Relaxed structures: amorphous Ta69Hf15La5Te11 oxide

A learned potential made each cell by melting and quenching, and DFT then relaxed it at 0 K.

A cell of the glass, with its volume free (Hf5LaO70Ta21Te3), relaxed in r2SCAN+rVV10:
100
Lattice="11.3073 0 0 0 11.3073 0 0 0 11.3073" pbc="T T T"
O 9.368 5.408 0.096
O 11.23 7.473 0.213
O 5.113 8.07 0.306
O 0.833 4.546 0.459
O 6.999 9.865 0.586
O 3.383 5.73 0.746
O 9.71 9.634 1.018
Hf 2.749 3.836 1.059
Ta 10.949 5.763 1.071
O 4.495 2.826 1.339
O 2.833 10.982 1.276
O 7.888 7.48 1.437
O 1.664 2.042 1.503
Ta 6.164 1.954 1.458
Hf 7.823 5.341 1.455
Ta 4.298 7.078 1.616
O 7.246 3.444 1.703
O 8.054 0.767 1.827
Ta 8.163 10.284 2.091
O 5.789 5.872 2.159
O 9.688 4.792 2.407
O 2.826 8.061 2.42
Te 2.383 0.73 2.712
O 5.557 0.693 2.706
O 0.446 6.22 2.822
O 2.399 4.238 3.005
O 0.708 11.22 3.084
O 6.839 9.901 3.416
O 4.943 7.685 3.468
O 9.569 9.929 3.509
O 7.795 5.457 3.7
Ta 1.311 5.189 4.17
Ta 6.15 6.335 4.16
Ta 9.332 4.272 4.286
Ta 3.158 8.48 4.274
O 4.063 10.142 4.261
O 8.701 2.582 4.49
O 11.162 3.97 4.475
Ta 11.066 10.235 4.488
Ta 5.745 11.164 4.478
O 2.619 6.545 4.732
O 1.46 9.199 4.679
O 4.924 1.546 4.953
O 5.041 5.158 5.05
O 7.496 0.389 5.186
O 10.625 0.442 5.498
O 1.62 1.644 5.475
O 6.748 7.429 5.495
O 2.485 4.312 5.635
O 0.272 6.315 5.737
O 10.482 8.963 5.921
Hf 3.401 2.339 5.954
O 4.094 7.749 5.966
Ta 8.8 1.35 6.109
O 9.045 4.964 6.09
Ta 3.67 5.754 6.324
O 5.659 10.225 6.388
O 10.247 2.61 6.82
O 3.598 0.525 6.889
Ta 11.159 7.584 6.962
Hf 0.567 1.415 7.13
O 4.389 3.765 7.139
Hf 5.846 8.264 7.127
O 7.647 2.044 7.424
O 7.869 8.748 7.362
O 9.307 11.295 7.44
O 5.222 6.262 7.571
O 1.582 8.032 7.575
O 2.179 2.524 7.868
Te 9.535 4.588 7.88
O 1.239 10.911 7.908
Ta 4.821 11.121 8.016
O 2.672 5.478 8.089
O 10.066 6.442 8.086
O 4.176 9.12 8.148
O 7.7 4.916 8.332
Ta 8.723 9.856 8.484
O 5.34 1.583 8.63
Ta 2.255 9.513 8.615
Ta 3.321 3.855 8.744
O 10.521 9.092 8.746
O 6.807 10.791 8.763
Ta 6.25 5.726 9.181
O 6.381 7.692 9.234
Ta 7.183 1.39 9.251
O 11.247 1.836 9.303
O 3.504 10.954 9.451
O 4.94 4.488 9.663
O 8.57 2.641 9.845
O 8.753 0.192 9.975
O 8.696 8.704 10.21
O 1.464 9.22 10.244
O 2.747 3.104 10.421
La 1.992 0.803 10.673
Te 10.004 1.5 10.677
Ta 10.691 9.148 10.807
O 11.167 11.069 10.838
O 6.347 1.434 10.983
O 6.857 5.963 10.97
Ta 7.065 8.131 11.189

A cell of the glass, with its volume free (Hf4La2O69Ta20Te4), relaxed in r2SCAN+rVV10:
99
Lattice="10.9954 0 0 0 10.9954 0 0 0 10.9954" pbc="T T T"
Hf 6.462 7.167 0.081
Ta 9.959 7.72 0.051
O 2.1 5.061 0.342
O 7.084 9.206 0.274
Ta 4.235 1.918 0.378
O 8.409 6.767 0.415
O 2.159 2.553 0.456
Hf 8.748 10.745 0.614
O 10.42 0.911 0.735
Ta 2.492 7.005 0.754
O 0.552 7.09 0.889
O 6.004 2.025 1.067
O 4.767 7.847 1.152
O 0.195 3.748 1.336
Ta 4.174 9.789 1.298
O 2.484 8.868 1.407
O 4.173 3.55 1.478
Ta 6.604 3.869 1.519
O 3.245 0.563 1.572
Ta 1.173 0.863 1.565
O 6.106 5.764 1.591
O 9.845 9.116 1.633
O 8.43 3.798 1.779
Ta 2.3 3.964 2.185
O 3.346 6.065 2.225
O 7.782 10.934 2.322
Te 10.128 4.767 2.57
O 1.533 2.227 2.823
O 4.905 9.933 2.895
O 0.683 10.645 2.863
O 1.082 5.231 3.093
Ta 4.878 6.981 3.17
Te 10.859 8.834 3.28
O 6.275 3.57 3.428
O 6.672 7.703 3.369
O 9.51 7.266 3.581
O 9.223 1.489 3.919
O 3.157 3.832 3.901
Te 4.621 2.185 4.022
O 10.357 3.673 4.053
Ta 7.854 0.192 4.171
O 9.448 9.637 4.319
O 6.105 0.874 4.405
O 5.121 5.632 4.407
O 3.887 7.966 4.355
Ta 8.097 7.898 4.649
O 3.592 0.901 5.085
O 7.156 9.57 5.121
Ta 6.4 4.468 5.289
O 8.089 3.69 5.427
O 7.419 6.251 5.431
O 0.778 7.381 5.376
Ta 9.607 2.517 5.518
O 2.053 10.003 5.528
O 5.107 3.05 5.646
La 1.736 5.01 5.551
La 4.77 9.757 5.594
O 0.084 1.239 5.877
O 8.11 1.122 6.04
Ta 1.934 1.076 6.136
O 2.235 2.839 6.365
O 10.682 4.062 6.455
O 8.732 7.929 6.577
Ta 1.732 8.456 6.56
O 5.442 7.498 6.981
O 2.608 6.672 7.057
O 6.222 4.849 7.173
Hf 7.221 6.752 7.525
O 3.436 8.877 7.541
O 9.259 2.502 7.752
O 0.506 9.108 7.803
O 2.197 0.425 7.923
O 6.269 10.789 7.866
O 9.176 10.762 7.938
Ta 7.794 1.116 7.955
O 8.602 5.436 8.197
Hf 9.534 8.867 8.183
O 6.588 2.567 8.266
Ta 9.981 4.253 8.253
Ta 4.071 7.103 8.3
O 3.988 5.105 8.481
O 0.771 4.883 8.84
O 7.533 8.428 8.83
Ta 5.564 4.097 8.935
Te 0.752 0.428 9.167
O 0.967 2.304 9.168
O 6.013 6.236 9.292
O 10.242 7.224 9.304
O 5.071 8.497 9.633
Ta 6.282 9.914 9.591
O 4.368 2.682 9.687
O 7.692 0.45 9.967
O 2.957 7.217 9.987
O 9.956 3.726 10.123
O 9.695 9.477 10.238
Ta 0.856 3.793 10.403
O 6.51 4.148 10.568
O 1.753 0.022 10.688
O 4.934 10.926 10.786

A cell of the glass, with its volume free (Hf5LaO70Ta21Te3), relaxed in r2SCAN+rVV10:
100
Lattice="11.3915 0 0 0 11.3915 0 0 0 11.3915" pbc="T T T"
Ta 1.744 9.172 0.215
Ta 5.284 4.603 0.336
O 5 6.391 0.284
O 10.239 1.687 0.4
O 1.291 3.054 0.445
O 9.872 7.535 0.71
Hf 5.762 8.343 0.658
O 3.646 8.83 0.831
O 3.637 4.033 1.041
O 0.099 5.283 1.252
O 9.66 10.235 1.51
O 8.682 3.364 1.576
Ta 1.904 4.562 1.567
O 2.499 6.393 1.699
O 7.139 9.204 1.928
Ta 8.865 8.518 2.045
O 1.497 8.87 2.044
O 5.884 4.679 2.161
O 7.735 6.769 2.176
Te 9.303 4.794 2.63
O 5.102 7.515 2.602
Ta 3.165 7.902 2.654
O 1.948 4.17 3.337
Ta 6.434 6.104 3.352
O 9.669 8.187 3.678
O 10.35 3.755 3.773
O 7.878 4.759 3.875
O 3.273 9.344 4.015
O 3.099 6.693 4.207
O 0.435 6.104 4.804
O 7.019 7.237 4.818
O 1.933 0.375 4.911
O 0.182 9.496 4.888
O 5.531 5.196 4.963
Ta 2.236 5.266 5.021
O 10.227 0.937 5.083
Te 5.426 3.421 5.426
Ta 10.8 7.799 5.431
O 3.546 3.654 5.466
Hf 10.469 4.573 5.616
Ta 3.146 10.344 5.58
Ta 0.185 11.264 5.612
O 1.019 3.543 5.698
O 9.412 6.352 5.695
O 4.658 0.029 5.807
O 7.082 9.459 6.051
O 7.114 1.117 6.282
Ta 7.699 7.536 6.518
O 9.433 8.609 6.646
Te 2.052 2.431 6.84
O 9.145 3.715 6.785
O 2.342 5.719 6.791
O 3.876 9.034 6.799
Ta 6.312 10.93 6.787
O 0.481 7.649 6.937
O 1.808 10.508 7.071
O 0.481 1.377 7.205
O 10.566 10.714 7.192
La 9.224 1.491 7.295
O 5.628 3.551 7.308
O 11.186 4.956 7.506
O 6.01 7.379 7.474
O 8.05 6.036 7.942
O 7.932 10.987 8.164
Hf 1.133 6.301 8.314
O 1.972 3.55 8.364
Ta 9.513 9.621 8.507
O 5.485 10.4 8.504
Hf 9.489 4.801 8.597
O 8.017 8.385 8.571
Ta 3.867 8.847 8.689
O 2.81 7.364 8.804
Hf 0.852 10.964 8.825
O 8.118 3.201 9.147
O 11.179 9.146 9.136
Ta 6.065 3.238 9.187
O 6.099 1.352 9.33
O 10.489 6.576 9.254
Ta 6.764 7.004 9.292
O 10.3 0.138 9.385
O 10.521 2.974 9.551
O 1.545 1.258 9.662
O 6.317 5.206 9.731
O 2.59 9.874 9.745
O 5.182 8.107 9.83
Ta 6.909 11.084 9.95
Ta 0.969 3.024 10.007
O 4.5 3.544 10.107
O 0.981 5.094 10.119
O 8.645 10.013 10.384
O 9.423 4.846 10.817
O 8.121 0.963 10.925
O 0.993 7.617 10.997
O 7.319 7.575 10.992
Ta 8.786 2.907 11.105
Ta 10.87 6.283 11.125
O 6.814 3.286 11.238
O 5.901 10.264 11.217
O 0.477 10.585 11.268
Ta 9.949 11.28 11.35

A cell of the glass, with its volume free (Hf4La2O67Ta20Te3), relaxed in r2SCAN+rVV10:
96
Lattice="11.0706 0 0 0 11.0706 0 0 0 11.0706" pbc="T T T"
Ta 9.187 5.133 0.082
O 5.09 10.145 0.28
O 4.879 4.005 0.416
O 7.418 5.014 0.42
Ta 2.64 3.8 0.516
O 2.838 5.7 0.473
O 9.923 9.507 0.529
O 0.468 0.758 0.654
O 2.732 8.945 0.697
O 9.539 6.916 0.901
O 5.842 1.532 1.246
O 10.285 4.056 1.176
O 3.085 0.52 1.59
Hf 2.28 7.156 1.814
Ta 4.001 9.941 1.866
O 1.642 3.126 2.027
O 5.295 6.074 2.021
O 8.382 0.693 2.11
Hf 10.15 10.8 2.061
Te 5.805 4.296 2.239
O 0.512 7.697 2.384
O 5.788 10.166 2.718
Ta 1.734 1.067 2.812
O 4.022 3.725 2.759
O 3.823 8.2 2.771
Ta 6.731 0.731 2.895
O 10.826 1.669 2.962
Ta 10.37 3.542 2.994
O 7.91 7.108 3.028
Ta 9.732 7.55 3.003
O 2.186 5.641 3.146
O 0.859 10.533 3.064
O 9.44 9.387 3.233
O 8.641 3.318 3.436
O 10.204 5.537 3.498
O 6.119 2.335 3.802
O 3.387 10.596 3.824
La 5.929 7.346 3.907
Ta 2.538 4.02 3.992
O 2.387 2.031 4.28
O 6.318 4.887 4.309
O 0.523 3.892 4.564
O 7.25 0.267 4.756
O 10.105 7.48 4.952
Te 7.171 3.37 5.124
O 5.668 9.267 5.381
O 3.388 4.658 5.503
Ta 10.583 5.549 5.461
Ta 3.815 9.901 5.486
O 1.27 6.274 5.734
O 3.422 8.032 5.709
O 8.75 5.101 5.896
O 5.645 3.239 6.334
O 8.249 9.096 6.313
Ta 6.873 10.492 6.453
O 4.867 0.217 6.555
O 2.488 10.625 6.647
Ta 2.748 6.573 6.827
Te 9.985 8.584 6.858
O 10.924 4.364 7.202
O 10.039 6.71 7.193
O 3.024 2.522 7.393
Ta 4.323 4.065 7.356
O 4.616 5.974 7.355
O 7.819 0.705 7.545
O 8.309 3.279 7.479
O 2.454 4.896 7.92
Ta 3.424 0.619 8.013
Ta 8.939 5.086 7.978
O 1.918 7.657 8.045
O 6.21 9.649 8.102
Hf 1.197 3.281 8.292
O 7.298 5.719 8.369
O 10.61 1.976 8.577
O 9.468 8.71 8.728
Ta 8.581 1.953 8.81
O 1.759 1.152 8.953
O 4.964 1.027 9.131
O 5.011 3.724 9.057
O 3.468 10.092 9.077
O 9.258 3.883 9.637
O 9.661 6.256 9.626
O 0.611 9.779 9.561
O 4.229 7.766 9.683
Hf 2.303 8.593 9.777
Ta 5.501 9.19 9.767
Ta 0.132 0.504 9.921
O 9.314 0.479 9.949
O 7.178 2.311 10.031
La 5.65 5.908 10.084
O 1.34 3.786 10.215
O 6.753 8.027 10.372
Ta 10.205 8.088 10.421
Ta 5.337 2.212 10.593
O 0.864 7.442 10.695
O 3.376 2.25 10.813

A cell of the glass, with its volume free (Hf5LaO70Ta21Te3), relaxed in r2SCAN+rVV10:
100
Lattice="11.2503 0 0 0 11.2503 0 0 0 11.2503" pbc="T T T"
Hf 5.7 0.596 0.032
O 1.927 1.135 0.02
O 10.221 5.277 0.16
O 5.431 6.09 0.206
O 7.636 4.637 0.322
Ta 1.002 8.696 0.272
Ta 7.511 9.29 0.663
O 2.666 9.441 0.713
O 10.546 7.891 0.753
O 3.157 5.312 0.887
O 4.206 0.187 1.219
O 6.686 1.979 1.176
O 10.26 2.828 1.153
O 0.469 10.361 1.519
Ta 10.804 6.239 1.614
O 9.073 9.86 1.6
Ta 2.422 11.213 1.605
La 5.409 3.923 1.683
O 6.713 10.877 1.77
O 1.374 7.162 1.931
O 0.822 4.747 2.204
O 6.801 8.218 2.163
O 2.309 1.785 2.494
Hf 0.42 2.762 2.606
Ta 2.543 5.751 2.7
O 9.495 5.97 2.93
O 4.21 6.712 2.911
Ta 10.306 10.402 2.884
Ta 6.876 1.112 2.986
O 3.446 4.087 3.124
O 7.603 2.945 3.247
O 6.797 5.562 3.233
O 11.15 0.914 3.32
O 5.098 1.996 3.328
O 2.548 10.461 3.333
O 8.608 0.267 3.47
Ta 5.883 7.319 3.473
O 10.853 8.745 3.589
O 10.185 3.544 3.813
Ta 8.531 4.463 3.795
O 4.965 9.001 4.084
Ta 3.384 2.395 4.264
O 1.865 5.861 4.505
O 1.397 2.68 4.588
O 6.662 0.472 4.91
Ta 3.587 9.99 4.907
O 10.265 10.601 5.015
O 3.563 0.713 5.136
O 6.442 7.11 5.32
O 2.212 8.789 5.338
Hf 0.059 1.238 5.395
Hf 0.234 8.923 5.547
O 8.349 4.544 5.631
Ta 8.372 11.205 5.57
O 3.884 3.518 5.711
Te 0.594 5.256 5.771
O 8.32 9.185 5.8
O 9.373 1.518 5.873
O 11.166 6.986 5.994
O 1.067 11.033 6.363
Ta 7.43 7.815 6.711
O 4.409 9.863 6.671
O 0.283 2.681 6.893
O 3.94 6.826 7.044
O 1.847 5.117 7.129
O 6.884 2.613 7.204
Hf 3.839 4.706 7.349
Ta 7.548 4.395 7.411
O 5.865 5.098 7.532
O 8.299 6.373 7.479
O 10.859 9.244 7.463
O 7.995 11.172 7.495
Te 5.558 1.295 7.841
Ta 4.191 8.405 7.911
O 6.214 8.418 7.953
O 2.398 9.144 8.22
O 4.366 2.721 8.317
Ta 0.926 10.28 8.287
Ta 0.483 2.266 8.636
O 10.523 0.634 8.716
O 1.818 0.797 8.671
O 8.236 4.181 9.131
Ta 8.658 0.347 9.254
O 1.988 3.222 9.322
O 3.661 5.166 9.331
O 6.731 1.128 9.394
O 4.366 0.436 9.513
O 10.598 3.398 9.588
O 4.346 7.918 9.759
Ta 3.148 1.858 10.021
O 0.476 9.757 10.082
O 8.601 10.127 10.301
Te 7.01 6.052 10.409
O 8.786 1.743 10.54
O 1.777 7.204 10.54
Ta 3.511 6.412 10.609
O 6.125 9.887 10.841
Ta 9.296 3.546 10.948
O 4.465 2.542 11.165
O 7.9 7.5 11.169

A cell of the glass, with its volume free (Hf4La2O69Ta20Te4), relaxed in r2SCAN+rVV10:
99
Lattice="10.9136 0 0 0 10.9136 0 0 0 10.9136" pbc="T T T"
O 3.161 5.897 0.011
O 5.482 10.702 0.021
O 7.678 2.103 0.222
O 9.478 10.853 0.194
O 8.578 6.208 0.337
O 3.362 8.731 0.307
O 5.804 4.974 0.468
O 4.5 2.472 0.573
Ta 9.958 7.868 0.552
O 10.131 3.234 0.66
Ta 6.047 1.283 0.88
Ta 2.278 1.572 0.867
O 0.139 6.453 1.082
Te 6.896 6.684 1.139
Ta 2.165 7.253 1.12
O 0.51 1.106 1.28
Ta 9.298 1.495 1.284
O 8.286 8.143 1.724
O 10.443 9.135 1.872
O 2.649 10.912 2.044
O 7.541 0.614 2.062
O 3.895 7.388 2.345
O 5.996 9.103 2.333
Ta 4.107 9.381 2.306
O 1.864 8.668 2.435
O 5.081 0.747 2.495
O 2.5 2.74 2.48
La 9.813 4.864 2.452
O 1.948 5.798 2.495
O 7.425 5.723 2.689
Ta 0.774 10.284 2.807
O 9.248 2.592 2.941
O 9.732 0.201 3.039
Hf 7.872 9.748 3.002
O 5.018 5.388 3.507
O 6.321 3.03 3.672
O 0.862 1.182 3.836
Ta 3.275 6.024 3.822
O 3.905 9.63 4.076
Ta 5.653 1.385 4.263
Ta 2.231 2.66 4.319
O 0.182 3.633 4.344
O 10.464 6.256 4.258
Ta 6.619 4.847 4.411
O 0.656 9.567 4.532
O 6.5 10.558 4.487
Ta 10.047 1.861 4.573
O 3.809 1.668 4.652
O 8.488 4.578 4.692
O 2.804 4.387 4.766
O 8.539 9.326 4.855
O 8.164 1.403 4.967
O 3.037 7.175 5.199
Ta 10.294 5.107 5.624
O 6.612 6.472 5.556
O 10.122 0.356 5.944
O 1.284 2.078 6.024
Ta 7.908 10.707 6.026
O 5.653 4.157 6.074
O 5.941 1.522 6.197
La 4.1 8.918 6.302
O 9.741 3.097 6.352
Ta 0.359 9.751 6.423
O 0.943 5.539 6.633
O 10.855 7.933 6.735
O 2.145 10.209 6.693
O 9.126 5.957 6.956
O 6.332 10.034 7.059
O 3.566 2.298 7.285
O 9.08 9.539 7.322
Te 6.34 6.098 7.418
Ta 5.406 2.814 7.497
O 4.726 6.942 7.535
O 8.286 0.928 7.778
Te 1.859 1.712 7.76
Ta 9.256 7.66 7.796
O 7.346 7.654 7.948
Ta 8.927 2.817 8.03
Te 2.159 5.936 8.049
O 7.146 3.379 8.112
O 2.214 7.817 8.191
O 1.358 3.429 8.306
O 0.408 10.125 8.548
O 4.21 9.636 8.722
O 5.653 1.388 8.856
Ta 5.924 10.457 8.92
O 4.59 4.086 8.969
O 9.483 4.307 8.998
Hf 9.452 10.734 9.139
O 10.223 1.833 9.166
O 0.828 5.757 9.389
O 9.622 8.162 9.578
Hf 2.3 9.42 9.566
O 7.576 9.931 9.568
Hf 0.254 3.867 9.947
O 2.467 0.458 10.236
Ta 4.19 4.294 10.749
O 2.162 3.297 10.833
O 0.981 8.353 10.782
